Relaxed structures from a DFT study of cyclo[CCHCH2CHCHCHCHCH] adsorbed on Si-terminated IrSi(011) (axes b < a < c)

They can include metastable forms and reference structures, such as a clean host or a free molecule. Learned potentials proposed many of the starting structures, and made any amorphous part.

A slab (C8H8Ir48Si48), relaxed in rev-vdW-DF2 with the first 48 atoms held:
112
Lattice="13.176 0 0 -5.5698 11.9409 0 0 0 25" pbc="T T F"
Si 6.923 2.416 6
Si -0.296 2.818 6
Si 2.237 5.401 6
Si 8.194 5.803 6
Si -2.449 8.386 6
Si 3.507 8.788 6
Si 6.04 11.371 6
Si -1.179 11.774 6
Ir 0.398 0.6 6.788
Ir 4.62 2.107 6.788
Ir 8.888 3.585 6.788
Ir -0.066 5.092 6.788
Ir 4.201 6.571 6.788
Ir 8.423 8.078 6.788
Ir -0.485 9.556 6.788
Ir 3.737 11.063 6.788
Ir 6.696 0.194 7.05
Ir 10.963 1.672 7.05
Ir 2.009 3.179 7.05
Ir 6.277 4.657 7.05
Ir -2.677 6.164 7.05
Ir 1.59 7.643 7.05
Ir 5.812 9.15 7.05
Ir -3.096 10.628 7.05
Si 2.703 0.961 7.837
Si 8.66 1.364 7.837
Si 11.193 3.947 7.837
Si 3.973 4.349 7.837
Si 6.506 6.932 7.837
Si -0.713 7.334 7.837
Si 1.82 9.917 7.837
Si 7.777 10.319 7.837
Si 12.434 0.724 8.916
Si 5.215 1.126 8.916
Si 7.747 3.709 8.916
Si 0.528 4.111 8.916
Si 3.061 6.694 8.916
Si 9.018 7.096 8.916
Si -1.625 9.68 8.916
Si 4.331 10.082 8.916
Ir 10.131 0.415 9.704
Ir 1.222 1.894 9.704
Ir 5.444 3.401 9.704
Ir 9.712 4.879 9.704
Ir 0.758 6.386 9.704
Ir 5.025 7.864 9.704
Ir -3.929 9.371 9.704
Ir 0.339 10.849 9.704
Ir 7.526 1.507 9.91
Ir 2.824 4.478 9.879
Ir 7.101 5.951 9.919
Ir -1.855 7.475 9.91
Ir 2.43 8.944 9.873
Ir 6.638 10.455 9.915
Ir -2.263 11.911 9.899
Ir -1.361 3.012 9.979
Si 3.543 2.262 10.672
Si 7.318 8.23 10.736
Si 0.121 8.63 10.709
Si 2.628 11.221 10.723
Si -4.541 11.581 10.724
Si 9.499 2.644 10.751
Si -1.188 5.288 10.751
Si 4.787 5.624 10.797
Si 0.072 1.996 11.833
Si 1.413 5.5 11.823
Si 6.055 2.49 11.93
Si 8.582 5.091 11.892
Si 3.924 8.068 11.867
Si -3.231 8.392 11.9
Si -0.804 11.021 11.885
Si 5.227 11.413 11.883
Ir 2.091 3.3 12.428
Ir 6.805 0.254 12.534
Ir 1.612 7.847 12.453
Ir 10.928 1.781 12.611
Ir 6.229 4.787 12.627
Ir -2.465 6.174 12.623
Ir 5.959 9.194 12.587
Ir -3.109 10.743 12.57
Ir 4.115 1.271 12.691
Ir 8.325 2.853 12.794
Ir -0.512 4.133 12.843
Ir 7.997 7.258 12.785
Ir -1.002 8.777 12.791
Ir 3.286 10.258 12.781
Ir 7.475 11.772 12.751
Ir 3.634 5.857 12.895
Si 9.051 0.595 13.393
Si 10.317 3.992 13.447
Si 5.664 6.978 13.423
Si 8.215 9.539 13.415
Si 0.958 9.973 13.407
Si -0.18 6.584 13.54
Si 1.867 0.989 13.552
Si 4.28 3.528 13.598
C 1.112 3.345 14.252
C 0.326 4.347 14.889
C 1.465 2.121 15.046
C 0.75 5.769 15.095
C 2.224 6.004 15.183
H 2.458 7.066 15.329
C 3.655 3.693 15.435
C 3.322 5.175 15.397
H 0.662 1.767 15.718
H -0.327 3.95 15.683
H 4.2 5.755 15.695
C 2.666 2.612 15.943
H 0.285 6.19 16.005
H 4.542 3.611 16.086
H 3.266 1.733 16.232
H 2.21 3.007 16.869

A slab (C8H8Ir48Si48), relaxed in rev-vdW-DF2 with the first 48 atoms held:
112
Lattice="13.176 0 0 -5.5698 11.9409 0 0 0 25" pbc="T T F"
Si 6.923 2.416 6
Si -0.296 2.818 6
Si 2.237 5.401 6
Si 8.194 5.803 6
Si -2.449 8.386 6
Si 3.507 8.788 6
Si 6.04 11.371 6
Si -1.179 11.774 6
Ir 0.398 0.6 6.788
Ir 4.62 2.107 6.788
Ir 8.888 3.585 6.788
Ir -0.066 5.092 6.788
Ir 4.201 6.571 6.788
Ir 8.423 8.078 6.788
Ir -0.485 9.556 6.788
Ir 3.737 11.063 6.788
Ir 6.696 0.194 7.05
Ir 10.963 1.672 7.05
Ir 2.009 3.179 7.05
Ir 6.277 4.657 7.05
Ir -2.677 6.164 7.05
Ir 1.59 7.643 7.05
Ir 5.812 9.15 7.05
Ir -3.096 10.628 7.05
Si 2.703 0.961 7.837
Si 8.66 1.364 7.837
Si 11.193 3.947 7.837
Si 3.973 4.349 7.837
Si 6.506 6.932 7.837
Si -0.713 7.334 7.837
Si 1.82 9.917 7.837
Si 7.777 10.319 7.837
Si 12.434 0.724 8.916
Si 5.215 1.126 8.916
Si 7.747 3.709 8.916
Si 0.528 4.111 8.916
Si 3.061 6.694 8.916
Si 9.018 7.096 8.916
Si -1.625 9.68 8.916
Si 4.331 10.082 8.916
Ir 10.131 0.415 9.704
Ir 1.222 1.894 9.704
Ir 5.444 3.401 9.704
Ir 9.712 4.879 9.704
Ir 0.758 6.386 9.704
Ir 5.025 7.864 9.704
Ir -3.929 9.371 9.704
Ir 0.339 10.849 9.704
Ir 7.521 1.503 9.906
Ir -1.383 2.968 9.916
Ir 7.12 5.958 9.941
Ir -1.856 7.467 9.906
Ir 2.425 8.935 9.901
Ir 6.634 10.463 9.882
Ir -2.269 11.922 9.909
Ir 2.86 4.525 9.973
Si 3.503 2.271 10.707
Si 9.501 2.639 10.736
Si -1.19 5.253 10.728
Si 4.849 5.65 10.721
Si 7.317 8.255 10.683
Si 0.117 8.619 10.72
Si 2.629 11.219 10.707
Si -4.565 11.598 10.744
Si 8.58 5.059 11.85
Si 0.05 2.083 11.89
Si 6.069 2.449 11.881
Si 1.37 5.402 11.868
Si 3.883 8.01 11.895
Si -3.268 8.43 11.884
Si -0.824 11.021 11.868
Si 5.216 11.426 11.867
Ir 6.813 0.227 12.525
Ir 2.103 3.175 12.532
Ir 1.552 7.764 12.524
Ir 5.931 9.204 12.452
Ir 10.93 1.804 12.603
Ir 6.282 4.752 12.583
Ir -2.573 6.215 12.571
Ir -3.135 10.749 12.585
Ir 4.146 1.255 12.713
Ir 7.933 7.245 12.709
Ir 8.335 2.826 12.785
Ir -0.547 4.284 12.785
Ir 3.571 5.727 12.759
Ir -1.035 8.801 12.787
Ir 3.279 10.232 12.751
Ir 7.441 11.783 12.792
Si 9.051 0.572 13.401
Si 1.815 1.002 13.42
Si 10.304 3.997 13.422
Si -0.32 6.566 13.408
Si 8.143 9.522 13.397
Si 0.952 9.96 13.385
Si 4.338 3.497 13.514
Si 5.639 7.012 13.53
C 6.232 4.761 14.662
C 3.672 6.199 14.947
H 8.126 5.696 15.027
H 2.675 6.643 15.082
C 4.996 4.05 15.204
C 4.788 7.228 15.236
H 4.344 8.238 15.202
C 7.111 5.502 15.41
H 2.904 4.336 15.71
C 3.84 4.922 15.743
H 5.281 3.273 15.931
C 5.611 7.077 16.474
C 6.686 6.26 16.58
H 4.03 5.188 16.799
H 5.356 7.72 17.324
H 7.314 6.297 17.476

A slab (C8H8Ir48Si48), relaxed in rev-vdW-DF2 with the first 48 atoms held:
112
Lattice="13.176 0 0 -5.5698 11.9409 0 0 0 25" pbc="T T F"
Si 6.923 2.416 6
Si -0.296 2.818 6
Si 2.237 5.401 6
Si 8.194 5.803 6
Si -2.449 8.386 6
Si 3.507 8.788 6
Si 6.04 11.371 6
Si -1.179 11.774 6
Ir 0.398 0.6 6.788
Ir 4.62 2.107 6.788
Ir 8.888 3.585 6.788
Ir -0.066 5.092 6.788
Ir 4.201 6.571 6.788
Ir 8.423 8.078 6.788
Ir -0.485 9.556 6.788
Ir 3.737 11.063 6.788
Ir 6.696 0.194 7.05
Ir 10.963 1.672 7.05
Ir 2.009 3.179 7.05
Ir 6.277 4.657 7.05
Ir -2.677 6.164 7.05
Ir 1.59 7.643 7.05
Ir 5.812 9.15 7.05
Ir -3.096 10.628 7.05
Si 2.703 0.961 7.837
Si 8.66 1.364 7.837
Si 11.193 3.947 7.837
Si 3.973 4.349 7.837
Si 6.506 6.932 7.837
Si -0.713 7.334 7.837
Si 1.82 9.917 7.837
Si 7.777 10.319 7.837
Si 12.434 0.724 8.916
Si 5.215 1.126 8.916
Si 7.747 3.709 8.916
Si 0.528 4.111 8.916
Si 3.061 6.694 8.916
Si 9.018 7.096 8.916
Si -1.625 9.68 8.916
Si 4.331 10.082 8.916
Ir 10.131 0.415 9.704
Ir 1.222 1.894 9.704
Ir 5.444 3.401 9.704
Ir 9.712 4.879 9.704
Ir 0.758 6.386 9.704
Ir 5.025 7.864 9.704
Ir -3.929 9.371 9.704
Ir 0.339 10.849 9.704
Ir 7.523 1.51 9.918
Ir 2.826 4.467 9.929
Ir 7.111 5.962 9.911
Ir -1.859 7.468 9.917
Ir -2.233 11.939 9.868
Ir -1.383 2.969 10.001
Ir 2.448 8.989 9.971
Ir 6.615 10.447 9.952
Si -4.504 11.605 10.566
Si 9.511 2.639 10.749
Si -1.193 5.278 10.732
Si 4.817 5.613 10.711
Si 0.132 8.617 10.71
Si 2.594 11.266 10.732
Si 3.485 2.261 10.775
Si 7.326 8.222 10.77
Si 5.076 11.455 11.844
Si 0.108 2.075 11.854
Si 6.09 2.397 11.886
Si 8.573 5.11 11.877
Si 1.431 5.369 11.898
Si 3.877 8.002 11.86
Si -3.295 8.42 11.908
Si -0.803 11.032 11.859
Ir -3.147 10.76 12.363
Ir 6.281 4.734 12.532
Ir 1.562 7.726 12.541
Ir 7.34 11.671 12.466
Ir 6.808 0.196 12.59
Ir -2.57 6.222 12.598
Ir 2.095 3.144 12.672
Ir -1.041 8.781 12.744
Ir 5.857 9.197 12.698
Ir 4.134 1.245 12.801
Ir 8.368 2.813 12.773
Ir -0.546 4.266 12.751
Ir 3.672 5.764 12.778
Ir 3.281 10.167 12.788
Ir 11.037 1.747 12.87
Ir 7.978 7.32 12.853
Si 4.378 3.521 13.419
Si 10.284 4.029 13.43
Si -0.302 6.536 13.399
Si 5.669 6.894 13.351
Si 0.909 9.934 13.423
Si 8.912 0.632 13.585
Si 1.751 0.828 13.573
Si 8.238 9.643 13.561
C 0.182 0.155 14.51
C 12.298 1.15 14.8
C 5.423 9.665 14.827
C 4.216 10.54 14.793
H -0.478 2.146 15.032
C 10.898 1.079 15.077
C 9.794 0.06 15.192
H 5.064 8.695 15.203
C 7.855 10.693 15.154
H 3.365 10.068 15.306
H 10.559 1.991 15.582
C 6.578 10.107 15.758
H -4.516 10.656 15.909
H 9.242 0.216 16.131
H 6.899 9.208 16.311
H 6.159 10.796 16.516

A slab (C8H8Ir48Si48), relaxed in rev-vdW-DF2 with the first 48 atoms held:
112
Lattice="13.176 0 0 -5.5698 11.9409 0 0 0 25" pbc="T T F"
Si 6.923 2.416 6
Si -0.296 2.818 6
Si 2.237 5.401 6
Si 8.194 5.803 6
Si -2.449 8.386 6
Si 3.507 8.788 6
Si 6.04 11.371 6
Si -1.179 11.774 6
Ir 0.398 0.6 6.788
Ir 4.62 2.107 6.788
Ir 8.888 3.585 6.788
Ir -0.066 5.092 6.788
Ir 4.201 6.571 6.788
Ir 8.423 8.078 6.788
Ir -0.485 9.556 6.788
Ir 3.737 11.063 6.788
Ir 6.696 0.194 7.05
Ir 10.963 1.672 7.05
Ir 2.009 3.179 7.05
Ir 6.277 4.657 7.05
Ir -2.677 6.164 7.05
Ir 1.59 7.643 7.05
Ir 5.812 9.15 7.05
Ir -3.096 10.628 7.05
Si 2.703 0.961 7.837
Si 8.66 1.364 7.837
Si 11.193 3.947 7.837
Si 3.973 4.349 7.837
Si 6.506 6.932 7.837
Si -0.713 7.334 7.837
Si 1.82 9.917 7.837
Si 7.777 10.319 7.837
Si 12.434 0.724 8.916
Si 5.215 1.126 8.916
Si 7.747 3.709 8.916
Si 0.528 4.111 8.916
Si 3.061 6.694 8.916
Si 9.018 7.096 8.916
Si -1.625 9.68 8.916
Si 4.331 10.082 8.916
Ir 10.131 0.415 9.704
Ir 1.222 1.894 9.704
Ir 5.444 3.401 9.704
Ir 9.712 4.879 9.704
Ir 0.758 6.386 9.704
Ir 5.025 7.864 9.704
Ir -3.929 9.371 9.704
Ir 0.339 10.849 9.704
Ir 7.518 1.494 9.909
Ir -1.375 2.969 9.901
Ir 2.838 4.495 9.91
Ir 7.11 5.965 9.915
Ir -1.851 7.482 9.925
Ir 2.423 8.94 9.9
Ir 6.646 10.445 9.917
Ir -2.261 11.932 9.918
Si 3.503 2.278 10.736
Si 9.509 2.654 10.711
Si -1.154 5.257 10.689
Si 4.808 5.65 10.737
Si 2.632 11.215 10.734
Si 7.347 8.2 10.829
Si 0.135 8.616 10.761
Si -4.555 11.607 10.756
Si -3.254 8.545 11.832
Si 0.097 2.165 11.875
Si 6.107 2.462 11.862
Si 8.568 5.079 11.856
Si 1.419 5.514 11.911
Si 3.929 8.111 11.889
Si -0.803 11.04 11.893
Si 5.249 11.433 11.882
Ir 10.949 1.861 12.541
Ir 6.287 4.844 12.544
Ir -2.673 6.2 12.536
Ir 6.815 0.225 12.562
Ir 2.142 3.306 12.581
Ir 1.6 7.827 12.58
Ir 6.015 9.224 12.597
Ir -3.09 10.865 12.637
Ir 8.322 2.838 12.708
Ir -0.555 4.354 12.735
Ir 4.186 1.358 12.796
Ir 3.69 5.873 12.815
Ir 3.318 10.287 12.791
Ir 7.464 11.88 12.811
Ir -1.076 8.767 12.883
Ir 8.12 7.447 13.218
Si 9.085 0.638 13.397
Si 1.843 1.109 13.423
Si 4.404 3.633 13.413
Si 5.712 7.008 13.436
Si 0.942 9.96 13.436
Si 8.217 9.728 13.502
Si 10.331 3.997 13.606
Si -0.229 6.576 13.639
C -3.178 6.981 14.332
C -2.065 7.875 14.722
H 7.901 4.658 14.944
C 8.942 6.579 15.185
H -2.337 8.758 15.327
C -0.963 6.992 15.387
C 9.975 4.277 15.469
C 8.687 5.133 15.56
H 9.703 3.269 15.829
H -0.244 7.675 15.866
H 8.744 7.284 16.003
C -2.048 4.759 16.313
C -1.228 5.839 16.302
H 8.317 5.122 16.599
H -1.819 4.062 17.127
H -0.491 5.817 17.113

A slab (C8H8Ir48Si48), relaxed in rev-vdW-DF2 with the first 48 atoms held:
112
Lattice="13.176 0 0 -5.5698 11.9409 0 0 0 25" pbc="T T F"
Si 6.923 2.416 6
Si -0.296 2.818 6
Si 2.237 5.401 6
Si 8.194 5.803 6
Si -2.449 8.386 6
Si 3.507 8.788 6
Si 6.04 11.371 6
Si -1.179 11.774 6
Ir 0.398 0.6 6.788
Ir 4.62 2.107 6.788
Ir 8.888 3.585 6.788
Ir -0.066 5.092 6.788
Ir 4.201 6.571 6.788
Ir 8.423 8.078 6.788
Ir -0.485 9.556 6.788
Ir 3.737 11.063 6.788
Ir 6.696 0.194 7.05
Ir 10.963 1.672 7.05
Ir 2.009 3.179 7.05
Ir 6.277 4.657 7.05
Ir -2.677 6.164 7.05
Ir 1.59 7.643 7.05
Ir 5.812 9.15 7.05
Ir -3.096 10.628 7.05
Si 2.703 0.961 7.837
Si 8.66 1.364 7.837
Si 11.193 3.947 7.837
Si 3.973 4.349 7.837
Si 6.506 6.932 7.837
Si -0.713 7.334 7.837
Si 1.82 9.917 7.837
Si 7.777 10.319 7.837
Si 12.434 0.724 8.916
Si 5.215 1.126 8.916
Si 7.747 3.709 8.916
Si 0.528 4.111 8.916
Si 3.061 6.694 8.916
Si 9.018 7.096 8.916
Si -1.625 9.68 8.916
Si 4.331 10.082 8.916
Ir 10.131 0.415 9.704
Ir 1.222 1.894 9.704
Ir 5.444 3.401 9.704
Ir 9.712 4.879 9.704
Ir 0.758 6.386 9.704
Ir 5.025 7.864 9.704
Ir -3.929 9.371 9.704
Ir 0.339 10.849 9.704
Ir 7.528 1.516 9.897
Ir 2.837 4.489 9.902
Ir 7.112 5.956 9.912
Ir -1.849 7.487 9.887
Ir 2.417 8.925 9.897
Ir 6.644 10.47 9.909
Ir -2.268 11.924 9.916
Ir 11.787 2.962 9.966
Si 3.521 2.269 10.72
Si -1.186 5.279 10.676
Si 4.827 5.619 10.746
Si 7.318 8.243 10.72
Si 0.126 8.619 10.747
Si 2.63 11.235 10.665
Si 9.487 2.639 10.816
Si -4.561 11.601 10.759
Si 0.06 2.089 11.882
Si 6.156 2.489 11.882
Si 8.592 5.077 11.895
Si 1.46 5.478 11.874
Si 3.897 8.042 11.86
Si -3.253 8.5 11.87
Si -0.81 11.071 11.882
Si 5.206 11.474 11.914
Ir 6.834 0.246 12.475
Ir 2.141 3.245 12.534
Ir -2.526 6.302 12.495
Ir 5.944 9.222 12.534
Ir 6.296 4.819 12.609
Ir 1.584 7.788 12.591
Ir 3.273 10.214 12.646
Ir -3.098 10.805 12.622
Ir -0.509 4.297 12.689
Ir 4.191 1.335 12.776
Ir 10.952 1.803 12.752
Ir 3.685 5.838 12.812
Ir 7.992 7.297 12.776
Ir -1.011 8.848 12.804
Ir 7.471 11.812 12.832
Ir 8.37 2.817 12.93
Si 1.849 1.053 13.417
Si 4.402 3.602 13.401
Si 10.408 4.2 13.447
Si -0.295 6.576 13.389
Si 5.665 7.02 13.409
Si 8.191 9.57 13.412
Si 0.976 10.009 13.405
Si 9.007 0.493 13.577
C 9.72 3.205 14.824
C 10.77 2.148 14.947
H 11.745 2.611 15.172
H 8.134 4.51 15.308
C 9.316 0.119 15.464
C 8.456 3.473 15.458
H 4.036 10.998 15.451
H 11.436 0.334 15.834
C 10.536 0.97 15.858
C 7.569 2.747 16.248
C 8.088 0.251 16.264
C 7.409 1.38 16.624
H 6.744 3.372 16.606
H 2.076 11.251 16.605
H 10.423 1.337 16.896
H 6.525 1.208 17.245
